Relaxed surfaces of HfGe (Cmcm)

Miller indices refer to the conventional cell with roughly a = 3.7 Å, b = 10.1 Å, c = 3.9 Å. A slab's termination, or an adsorbate's site, needn't be the most stable one. Unless it was free, the lattice is the bulk crystal's, which may come from another functional.

A (001) slab (4 Ge and 4 Hf atoms), relaxed in r2SCAN:
8
Lattice="3.7466 0 0 -1.8733 5.0125 0 0 0 20.7871" pbc="T T F"
Ge 0 4.426 7.351
Hf 0 1.529 7.697
Hf 1.873 3.625 9.339
Ge 1.873 0.905 9.485
Ge 0 4.107 11.302
Hf 0 1.387 11.448
Hf 1.873 3.484 13.09
Ge 1.873 0.587 13.436

A (001) slab with H added as an adsorbate (8 Ge, 1 H and 8 Hf atoms), relaxed in r2SCAN with the first 8 atoms held:
17
Lattice="1.8733 5.0125 0 -7.4931 0 0 0 0 20.7871" pbc="T T F"
Ge -3.747 4.426 6.101
Ge 0 4.426 6.101
Hf -3.747 1.529 6.447
Hf 0 1.529 6.447
Hf -5.62 3.625 8.089
Hf -1.873 3.625 8.089
Ge -5.62 0.905 8.235
Ge -1.873 0.905 8.235
Ge -3.74 4.134 10.023
Hf -3.718 1.407 10.13
Ge -0.001 4.093 10.147
Hf -0.033 1.393 10.182
Hf -2.029 3.518 11.94
Hf -5.465 3.553 11.946
Ge -5.586 0.769 12.115
Ge -1.902 0.571 12.22
H -3.751 3.006 12.906

A (001) slab with H added as an adsorbate (8 Ge, 1 H and 8 Hf atoms), relaxed in r2SCAN with the first 8 atoms held:
17
Lattice="1.8733 5.0125 0 -7.4931 0 0 0 0 20.7871" pbc="T T F"
Ge -3.747 4.426 6.101
Ge 0 4.426 6.101
Hf -3.747 1.529 6.447
Hf 0 1.529 6.447
Hf -5.62 3.625 8.089
Hf -1.873 3.625 8.089
Ge -5.62 0.905 8.235
Ge -1.873 0.905 8.235
Ge -3.766 4.114 10.066
Ge 0.02 4.138 10.087
Hf -3.769 1.383 10.185
Hf 0.027 1.435 10.195
Hf -1.895 3.595 11.858
Hf -5.6 3.56 11.959
Ge -5.615 0.731 12.235
Ge -1.866 0.675 12.179
H -5.564 2.265 13.424

A (001) slab with N added as an adsorbate (8 Ge, 8 Hf and 1 N atoms), relaxed in r2SCAN with the first 8 atoms held:
17
Lattice="1.8733 5.0125 0 -7.4931 0 0 0 0 20.7871" pbc="T T F"
Ge -3.747 4.426 6.101
Ge 0 4.426 6.101
Hf -3.747 1.529 6.447
Hf 0 1.529 6.447
Hf -5.62 3.625 8.089
Hf -1.873 3.625 8.089
Ge -5.62 0.905 8.235
Ge -1.873 0.905 8.235
Ge -3.738 4.154 10.007
Hf -3.756 1.42 10.135
Hf 0.007 1.426 10.143
Ge 0.013 4.145 10.175
Hf -5.379 3.844 12.099
Hf -2.092 3.784 12.054
Ge -1.897 0.736 12.207
Ge -5.618 1.216 12.309
N -3.695 4.447 13.087

A (001) slab with N added as an adsorbate (8 Ge, 8 Hf and 1 N atoms), relaxed in r2SCAN with the first 8 atoms held:
17
Lattice="1.8733 5.0125 0 -7.4931 0 0 0 0 20.7871" pbc="T T F"
Ge -3.747 4.426 6.101
Ge 0 4.426 6.101
Hf -3.747 1.529 6.447
Hf 0 1.529 6.447
Hf -5.62 3.625 8.089
Hf -1.873 3.625 8.089
Ge -5.62 0.905 8.235
Ge -1.873 0.905 8.235
Ge -0.007 4.237 9.985
Ge -3.742 4.114 10.114
Hf -3.776 1.415 10.179
Hf 0.027 1.402 10.192
Hf -1.741 3.39 11.891
Hf -5.773 3.471 11.916
N 0.018 2.436 12.039
Ge -5.472 0.523 12.271
Ge -2.06 0.653 12.313

A (001) slab (8 Ge and 8 Hf atoms), relaxed in r2SCAN with the first 8 atoms held:
16
Lattice="1.8733 5.0125 0 -7.4931 0 0 0 0 20.7871" pbc="T T F"
Ge -3.747 4.426 6.101
Ge 0 4.426 6.101
Hf -3.747 1.529 6.447
Hf 0 1.529 6.447
Hf -5.62 3.625 8.089
Hf -1.873 3.625 8.089
Ge -5.62 0.905 8.235
Ge -1.873 0.905 8.235
Ge -3.745 4.105 10.052
Ge 0.001 4.103 10.054
Hf -3.745 1.384 10.2
Hf 0 1.382 10.201
Hf -5.618 3.473 11.84
Hf -1.875 3.473 11.839
Ge -5.622 0.577 12.189
Ge -1.876 0.575 12.189
